Relaxed structures: amorphous Al39Ti37Hf24 oxide

A learned potential made each cell by melting and quenching, and DFT then relaxed it at 0 K.

A cell of the glass, with its volume free (Al14Hf9O65Ti13), relaxed in r2SCAN+rVV10:
101
Lattice="10.4846 0 0 0 10.4846 0 0 0 10.4846" pbc="T T T"
O 2.377 1.983 0.003
O 6.953 9.075 0.013
O 4.358 9.889 0.071
Ti 6.511 2.274 0.242
Al 7.067 5.619 0.182
Ti 9.943 6.649 0.17
Ti 5.158 8.212 0.247
O 1.653 9.301 0.237
O 9.874 1.305 0.395
O 9.521 8.28 0.389
O 0.946 4.172 0.689
O 6.98 4.068 0.947
Hf 2.487 5.689 0.904
Hf 8.634 10.028 0.925
O 4.677 1.666 0.952
O 7.203 1.01 1.283
O 6.419 6.819 1.291
Ti 0.063 2.696 1.472
O 3.677 4.048 1.635
Al 3.029 2.333 1.67
O 8.94 5.888 1.738
O 0.887 6.975 1.828
Ti 4.548 0.044 2.031
O 4.717 8.676 2.114
Hf 1.416 9.054 2.127
O 2.824 0.135 2.3
O 9.198 3.122 2.438
O 3.599 6.367 2.447
O 10.16 9.869 2.519
O 1.415 2.278 2.611
Al 7.766 4.062 2.577
O 7.706 8.95 2.582
Ti 7.383 7.139 2.946
O 6.424 2.916 2.999
Al 10.186 6.273 3.021
Al 4.76 3.669 3.088
O 3.713 2.292 3.38
Ti 4.136 7.557 3.55
O 5.459 0.237 3.739
O 0.703 5.085 3.723
Al 6.794 1.421 3.824
O 2.361 8.312 3.802
Al 8.966 9.402 3.805
O 8.364 0.699 3.943
O 7.81 5.253 3.893
O 9.285 7.542 3.895
O 5.979 7.306 4.005
Al 2.129 2.182 4.298
O 5.112 4.558 4.464
Al 1.752 5.353 5.043
O 0.805 1.327 5.15
O 3.339 6.375 5.156
O 8.983 3.141 5.404
O 2.34 3.684 5.392
O 6.323 1.722 5.534
Al 8.226 4.669 5.539
O 4.073 9.019 5.484
O 9.261 9.57 5.545
O 3.147 1.23 5.614
Ti 4.938 0.38 5.671
Hf 9.365 1.254 5.677
Al 2.409 7.971 5.674
Al 4.732 5.456 5.81
O 1.013 6.757 5.878
O 1.317 9.299 6.144
O 8.845 6.089 6.442
Hf 9.899 7.935 6.532
Al 3.411 2.864 6.613
O 5.718 6.69 6.613
Ti 1.66 0.426 6.802
O 7.064 4.344 6.935
O 5.925 9.868 6.912
O 4.267 4.377 7.145
Ti 4.858 8.261 7.076
O 4.685 1.668 7.284
O 8.164 1.249 7.371
O 3.15 7.672 7.446
O 0.077 0.867 7.566
Hf 6.572 2.431 7.59
O 8.001 8.203 7.688
Hf 7.374 6.299 7.844
O 2.412 2.394 7.99
O 2.818 10.232 8.241
O 0.233 8.238 8.261
Ti 7.085 9.634 8.706
O 5.53 8.257 8.799
Ti 9.369 1.583 8.945
O 10.419 3.134 8.931
Al 4.558 4.602 8.891
Hf 1.997 8.248 9.113
O 6.096 0.785 9.17
Hf 3.986 1.078 9.304
O 5.178 3.017 9.308
O 5.922 5.619 9.289
O 7.795 2.639 9.375
Ti 1.647 3.329 9.416
O 8.697 10.302 9.362
O 2.948 4.712 9.539
O 8.439 6.001 9.599
O 1.135 6.494 9.885
O 3.587 7.218 10.399

A cell of the glass, with its volume free (Al14Hf8O63Ti13), relaxed in r2SCAN+rVV10:
98
Lattice="10.3866 0 0 0 10.3866 0 0 0 10.3866" pbc="T T T"
Hf 7.933 9.39 0.234
Ti 6.419 3.368 0.279
O 0.147 2.524 0.445
O 0.586 7.309 0.406
Ti 2.02 2.864 0.635
O 8.829 5.52 0.621
Ti 4.317 5.267 0.704
O 6.314 7.898 0.772
O 6.172 5.224 0.885
O 9.018 0.579 1.103
O 3.248 8.625 1.09
O 1.269 4.591 1.325
Ti 7.417 6.639 1.446
Hf 5.115 9.6 1.418
O 7.886 3.305 1.504
O 3.629 3.594 1.533
O 8.782 8.018 1.509
O 5.869 2.065 1.585
O 0.712 9.695 1.609
Hf 9.724 4.014 1.756
Al 0.108 7.998 2.133
O 6.931 10.101 2.067
O 3.943 0.653 2.215
O 3.68 6.05 2.303
Hf 7.78 1.516 2.438
Ti 2.103 0.126 2.483
O 1.798 2.066 2.461
Al 2.011 5.433 2.682
Al 3.257 7.782 2.714
O 1.532 7.111 2.812
Ti 4.457 2.602 2.875
O 4.955 8.468 3.131
O 9.494 2.543 3.245
O 9.765 5.428 3.189
O 7.162 6.297 3.2
O 5.395 3.882 3.627
O 2.615 9.188 3.647
O 1.934 4.323 4.019
O 9.616 7.991 3.951
O 1.221 0.535 4.277
Ti 1.587 2.305 4.281
Al 6.208 5.297 4.427
O 7.374 1.705 4.457
O 3.482 2.045 4.52
Ti 8.886 6.329 4.465
O 7.816 4.41 4.839
O 4.84 6.393 4.845
Hf 5.657 8.38 5.049
O 7.504 9.27 4.957
Ti 8.777 2.923 5.056
O 0.266 3.112 5.413
Al 9.392 9.152 5.388
Al 2.258 9.6 5.358
Al 1.184 4.762 5.582
O 7.136 6.7 5.606
Al 7.196 0.452 5.719
O 5.374 0.196 5.754
O 10.054 5.745 5.843
O 1.972 6.371 5.795
O 3.688 8.481 5.838
O 0.784 8.856 5.908
O 9.14 0.436 5.996
Al 3.626 6.726 6.08
Al 4.184 1.5 6.163
O 2.622 0.551 6.555
O 4.764 3.102 6.601
Al 0.558 7.229 6.558
O 9.132 7.911 6.719
O 8.568 2.745 6.969
O 1.983 3.96 6.975
O 6.068 8.431 7.322
Ti 7.529 7.287 7.387
O 7.158 0.588 7.538
O 4.247 5.935 7.463
Al 9.044 1.062 7.675
Hf 3.861 4.133 7.953
O 7.826 5.627 8.112
Ti 5.602 10.153 8.136
O 4.352 1.137 8.192
Al 0.908 3.337 8.242
Al 8.353 3.974 8.191
O 0.333 1.662 8.314
O 0.97 7.001 8.281
Ti 2.588 0.274 8.484
O 10.01 4.451 8.684
O 3.597 9.167 8.695
O 9.083 0.042 9.173
O 8.31 7.853 9.219
O 1.18 9.64 9.195
O 7.491 2.984 9.334
O 2.305 3.506 9.333
Hf 9.722 6.436 9.437
O 4.868 3.887 9.724
Hf 2.238 7.898 9.734
O 6.073 10.088 9.909
O 3.393 6.24 9.958
Ti 0.139 0.663 10.252
O 2.208 1.096 10.367

A cell of the glass, with its volume free (Al14Hf9O65Ti13), relaxed in r2SCAN+rVV10:
101
Lattice="10.6423 0 0 0 10.6423 0 0 0 10.6423" pbc="T T T"
O 9.733 4.406 0.208
Al 7.149 6.087 0.341
O 3.457 6.767 0.303
O 0.865 0.748 0.412
O 9.775 9.574 0.371
O 4.499 9.31 0.468
O 4.747 1.192 0.583
Al 10.498 6.122 0.596
O 0.918 7.635 0.658
O 6.61 7.701 0.98
Ti 0.875 9.56 0.974
O 8.659 1.854 1.097
O 1.312 4.919 1.064
O 4.093 3.78 1.25
Ti 8.399 3.707 1.293
Ti 3.106 5.264 1.376
Ti 4.483 7.82 1.617
O 7.39 10.079 1.55
Ti 4.37 0.033 1.909
O 7.544 5.508 2.067
O 4.841 6.023 2.167
O 6.816 3.152 2.362
O 2.906 8.278 2.426
O 2.685 0.316 2.456
O 10.358 6.451 2.491
Al 6.986 8.626 2.489
Hf 7.39 1.206 2.712
O 9.499 4.131 2.814
O 5.315 8.944 2.901
Ti 0.767 4.354 2.968
Ti 5.838 4.689 2.97
O 0.393 9.279 2.973
O 1.421 2.761 3.081
O 2.377 5.616 3.118
O 5.408 0.935 3.179
Al 8.847 5.908 3.21
Hf 1.414 7.419 3.285
O 7.967 7.676 3.587
O 8.786 0.237 3.766
Al 2.055 1.305 3.801
O 4.92 3.79 4.255
Ti 10.202 10.129 4.432
O 6.018 5.911 4.462
Al 5.119 2.044 4.622
O 7.028 2.023 4.659
O 0.546 4.974 4.76
O 3.396 1.538 4.859
O 0.751 0.771 4.952
O 8.606 5.643 4.951
Al 7.347 6.897 5.09
O 1.611 7.806 5.227
Al 4.76 5.22 5.66
O 9.755 8.984 5.87
O 9.464 3.059 6.019
Ti 9.968 4.794 6.027
O 3.509 9.735 6.149
O 4.222 6.911 6.22
O 3.497 4.228 6.341
Ti 7.357 1.521 6.401
O 5.28 1.633 6.39
Al 0.324 7.859 6.456
Ti 3.678 0.766 6.648
O 7.169 7.807 6.55
Al 2.997 8.127 6.596
O 6.833 10.354 6.641
O 9.101 0.627 6.7
O 5.979 5.266 7.023
O 10.1 6.475 6.965
Hf 0.075 1.882 7.11
O 2.156 1.736 7.343
Ti 8.298 9.646 7.285
O 0.668 3.943 7.644
O 1.517 8.152 7.678
O 7.287 2.55 7.835
Hf 5.656 7.227 7.775
Hf 2.802 3.82 8.047
O 8.679 4.96 8.355
O 3.877 8.136 8.445
O 0.401 0.341 8.548
O 8.874 8.274 8.534
O 3.805 0.262 8.627
Hf 6.61 4.211 8.623
Al 9.336 6.603 8.629
O 2.755 5.603 8.776
O 9.845 2.482 8.959
O 6.235 8.926 9.015
O 4.734 3.466 9.071
Al 10.168 4.222 9.09
O 8.227 10.587 9.147
Ti 2.022 0.653 9.372
O 0.243 6.065 9.414
O 6.327 6.246 9.383
Al 4.585 9.508 9.363
Hf 2.063 7.304 9.486
O 2.507 2.421 9.828
O 2.106 9.486 10.141
Hf 9.655 0.908 10.169
Hf 7.898 8.883 10.297
Al 4.134 2.66 10.538
O 7.125 4.278 10.626
O 8.771 6.854 10.576

A cell of the glass, with its volume free (Al14Hf8O65Ti14), relaxed in r2SCAN+rVV10:
101
Lattice="10.4178 0 0 0 10.4178 0 0 0 10.4178" pbc="T T T"
Ti 4.539 6.033 0.141
Hf 1.495 6.594 0.301
O 5.795 10.349 0.323
O 7.589 3.765 0.354
O 8.344 9.052 0.4
O 5.949 7.053 0.551
O 2.888 10.15 0.639
Al 5.992 2.863 0.685
O 1.25 4.564 0.809
Al 9.973 9.716 0.936
Al 8.706 2.359 1.016
Ti 3.222 3.41 0.958
O 5.099 4.413 1.004
Hf 7.471 5.633 1.032
O 4.381 2.024 1.329
Al 4.336 0.162 1.514
O 9.387 5.841 1.485
O 3.321 6.311 1.514
Ti 6.834 8.979 1.568
O 9.623 0.889 1.665
O 7.004 2.219 2.086
Al 0.164 4.674 2.251
O 9.727 3.138 2.381
O 10.339 8.865 2.405
O 1.108 6.42 2.471
O 7.526 7.372 2.486
O 5.098 9.16 2.461
O 2.607 3.713 2.689
O 7.601 9.888 2.818
O 6.978 4.946 2.964
Hf 9.637 7.236 3.131
O 3.732 0.583 3.238
Al 10.153 1.577 3.227
Ti 2.784 6.393 3.417
Al 6.629 3.274 3.454
Ti 3.155 2.284 3.718
O 10.037 5.195 3.879
O 4.548 5.925 3.911
O 1.338 1.695 3.982
O 4.96 3.168 4.034
O 2.787 8.114 3.996
Hf 6.437 6.599 4.183
Ti 4.793 9.789 4.294
Al 7.741 0.05 4.441
O 9.254 0.907 4.626
O 6.073 0.549 4.778
O 8.348 6.733 4.81
O 7.604 3.276 4.955
O 2.32 5.44 4.983
O 0.167 7.926 4.961
O 5.834 8.351 5.074
Ti 9.153 4.612 5.305
O 2.96 2.831 5.479
Hf 4.28 4.538 5.484
Ti 1.794 8.663 5.46
O 10.308 3.365 5.615
O 3.506 9.867 5.71
O 8.172 9.383 5.799
O 0.988 10.287 5.931
O 6.171 5.513 5.972
Hf 1.26 1.953 6.195
Al 9.193 7.55 6.161
Al 9.67 10.219 6.421
Al 6.869 2.879 6.503
O 9.905 5.879 6.594
O 5.22 3.204 6.868
Hf 1.481 5.437 6.934
O 2.204 7.456 6.866
Ti 6.363 8.854 7.015
Al 3.663 0.19 7.29
O 3.458 4.928 7.302
O 7.695 7.329 7.269
O 9.962 1.276 7.426
O 9.888 8.681 7.437
O 7.415 1.538 7.469
O 7.976 3.998 7.509
O 5.37 0.056 7.594
O 5.082 7.799 7.634
O 1.152 3.524 7.66
O 2.576 1.443 7.782
Ti 7.058 5.635 7.883
Al 3.401 7.872 8.12
Ti 8.84 2.316 8.431
Al 4.523 3.801 8.415
O 2.945 9.508 8.454
O 7.37 9.457 8.522
O 5.609 5.224 8.88
O 1.027 5.624 8.968
Ti 6.424 0.658 9.112
Hf 8.865 8.089 9.092
O 5.481 2.392 9.392
O 8.05 6.243 9.439
Ti 1.126 3.717 9.492
O 3.195 7.029 9.607
Ti 2.046 0.407 9.654
O 3.302 4.269 9.699
O 8.031 1.402 9.879
O 9.881 3.024 9.863
O 0.372 10.403 9.891
O 0.133 7.927 10.253
O 2.049 2.244 10.389

A cell of the glass, with its volume free (Al14Hf9O65Ti13), relaxed in r2SCAN+rVV10:
101
Lattice="10.4933 0 0 0 10.4933 0 0 0 10.4933" pbc="T T T"
O 9.995 1.817 0.148
O 2.23 7.775 0.124
Ti 8.02 5.021 0.226
Ti 8.619 8.918 0.169
Hf 0.408 6.464 0.519
O 9.871 4.592 0.587
O 10.355 8.567 0.808
O 4.759 6.797 0.881
O 4.549 2.468 1.064
O 8.073 10.375 1.197
O 2.08 5.708 1.438
O 1.703 2.52 1.51
O 3.144 0.091 1.572
O 7.421 2.595 1.577
Hf 3.048 3.906 1.596
O 7.017 5.329 1.681
Al 3.116 7.179 1.727
O 7.513 8.043 1.683
Ti 6.182 6.895 2.16
Al 1.831 1.036 2.426
Ti 5.887 2.634 2.493
O 10.325 6.658 2.55
Ti 0.224 8.595 2.642
O 5.351 8.873 2.645
O 1.965 8.183 2.707
O 0.517 0.006 2.943
O 5.726 0.829 2.886
O 4.623 4.092 2.893
Hf 7.315 9.76 3.014
Al 4.188 10.397 3.002
O 4.125 6.723 3.308
O 9.561 4.011 3.551
O 3.029 1.291 3.743
O 2.182 4.591 3.695
O 9.134 9.002 3.705
O 8.382 0.882 3.787
Al 3.792 5.131 4.05
Hf 0.337 5.447 4.137
O 6.599 6.841 4.102
O 6.745 3.128 4.201
Ti 8.622 2.676 4.26
O 3.658 9.38 4.358
Al 9.893 0.044 4.484
Ti 5.041 8.095 4.478
O 0.006 1.732 4.882
O 6.412 9.377 4.875
O 9.432 6.419 5.392
O 1.427 6.907 5.436
Al 3.188 1.51 5.461
O 4.591 4.839 5.542
Al 7.693 6.382 5.472
O 0.516 9.602 5.587
O 4.835 2.033 5.775
Al 5.895 3.581 5.76
Hf 2.3 8.775 5.776
O 4.19 7.63 6.03
O 8.736 2.838 6.089
O 0.397 4.467 6.073
O 7.126 4.876 6.206
Ti 0.298 2.634 6.449
Al 7.169 9.372 6.42
O 8.698 10.169 6.378
O 2.193 2.522 6.503
O 2.958 0.117 6.591
O 7.256 7.606 6.792
Ti 4.104 5.964 7.067
Hf 0.39 6.237 7.128
Al 5.371 1.448 7.368
O 6.536 2.747 7.363
O 2.426 5.391 7.366
O 6.04 10.26 7.464
O 0.548 1.038 7.642
Ti 8.094 3.771 7.574
Hf 10.18 9.764 7.606
O 1.68 8.393 7.745
O 8.912 5.481 7.901
Al 2.308 1.29 7.993
O 9.697 7.801 8.054
O 9.857 3.163 8.175
O 4.925 4.9 8.151
O 4.05 1.688 8.484
Ti 7.995 6.956 8.494
O 4.12 7.21 8.667
Al 2.46 4.543 8.92
Al 6.045 9.726 9.145
O 1.833 2.904 9.172
O 0.917 5.478 9.235
Ti 2.892 8.643 9.23
O 8.995 10.239 9.334
O 2.352 0.031 9.372
O 7.193 8.485 9.397
O 6.735 5.878 9.543
O 7.863 3.458 9.615
Al 4.9 5.931 9.73
O 6.176 0.822 9.902
Ti 0.102 3.251 9.874
O 4.528 9.426 9.903
O 3.63 4.699 10.226
O 8.9 6.778 10.31
Hf 4.035 0.885 10.369
Hf 8.034 1.538 10.466

A cell of the glass, with its volume free (Al14Hf9O65Ti13), relaxed in r2SCAN+rVV10:
101
Lattice="10.3661 0 0 0 10.3661 0 0 0 10.3661" pbc="T T T"
O 0.203 6.365 0.073
O 6.538 8.413 0.149
O 4.026 3.262 0.224
Ti 8.661 2.804 0.368
O 5.962 5.132 0.491
Hf 6.224 0.038 0.567
Al 5.054 7.648 0.707
Al 9.526 0.079 0.94
Al 5.621 3.31 1.004
Ti 1.016 4.849 1.01
O 2.85 5.719 1.019
O 7.951 1.003 1.229
O 1.42 8.6 1.213
O 9.991 3.71 1.266
O 2.833 0.87 1.425
O 4.417 9.176 1.476
O 5.557 1.651 1.708
O 0.253 1.158 1.88
O 7.374 3.454 2.027
O 8.229 6.706 2.048
Al 2.641 9.492 2.135
O 5.11 6.754 2.278
O 1.955 3.787 2.449
Hf 6.819 5.419 2.508
Al 3.712 5.556 2.523
O 9.378 9.329 2.469
Al 7.048 1.741 2.745
Ti 2.013 1.97 2.7
O 4.876 4.172 2.68
O 6.61 9.799 2.713
O 0.419 5.916 2.799
Ti 9.674 7.412 2.778
O 3.174 8.29 3.445
Ti 5.109 8.832 3.416
O 1.799 0.082 3.57
Ti 10.147 0.814 3.698
O 8.339 1.111 3.792
O 2.849 5.695 4.017
O 3.348 2.109 4.084
O 0.661 2.388 4.114
Ti 7.946 9.341 4.127
Al 4.74 3.189 4.165
O 6.196 2.223 4.284
Hf 0.983 4.524 4.315
O 6.42 7.871 4.289
O 6.774 5.311 4.437
O 9.111 7.715 4.492
O 4.699 10.105 4.589
Al 2.671 7.293 4.868
O 9.841 9.974 5.024
O 9.486 4.193 5.201
Hf 2.941 0.312 5.283
O 1.003 6.667 5.48
O 7.089 9.962 5.5
Al 6.833 1.301 5.635
O 4.775 4.169 5.635
Ti 6.018 6.539 5.571
O 4.188 7.191 5.93
O 2.043 8.818 5.909
O 1.764 4.297 6.164
Hf 10.327 8.497 6.295
O 2.07 1.488 6.615
O 8.236 1.693 6.602
Ti 8.952 3.522 6.757
O 7.081 6.999 6.833
O 5.587 1.63 6.92
Al 1.167 5.847 7.037
Ti 5.23 3.543 7.204
O 7.229 4.02 7.343
O 8.657 9.179 7.348
O 3.677 10.118 7.312
O 0.371 10.148 7.601
O 10.12 2.313 7.678
O 10.263 4.783 7.685
Hf 1.587 3.081 7.835
Hf 3.668 7.99 7.833
O 5.525 8.786 7.935
Al 2.044 0.184 8.026
Al 5.353 0.225 8.034
Ti 9.109 0.652 8.03
O 2.6 6.17 8.014
O 0.113 7.199 7.996
O 3.623 3.433 8.061
O 5.34 5.115 8.34
Hf 7.354 8.273 8.519
O 7.124 0.105 8.924
O 2.167 8.926 8.934
Al 9.62 5.813 9.01
O 2.086 1.488 9.196
Ti 6.974 4.757 9.234
O 7.959 6.43 9.174
O 8.815 4.226 9.542
Hf 3.597 5.079 9.533
O 4.242 7.128 9.635
O 4.725 0.639 9.654
O 1.631 4.195 9.71
O 9.459 1.334 9.81
O 6.79 2.956 9.947
Ti 0.766 8.162 9.957
O 9.604 9.115 10.078
Al 3.424 1.635 10.297
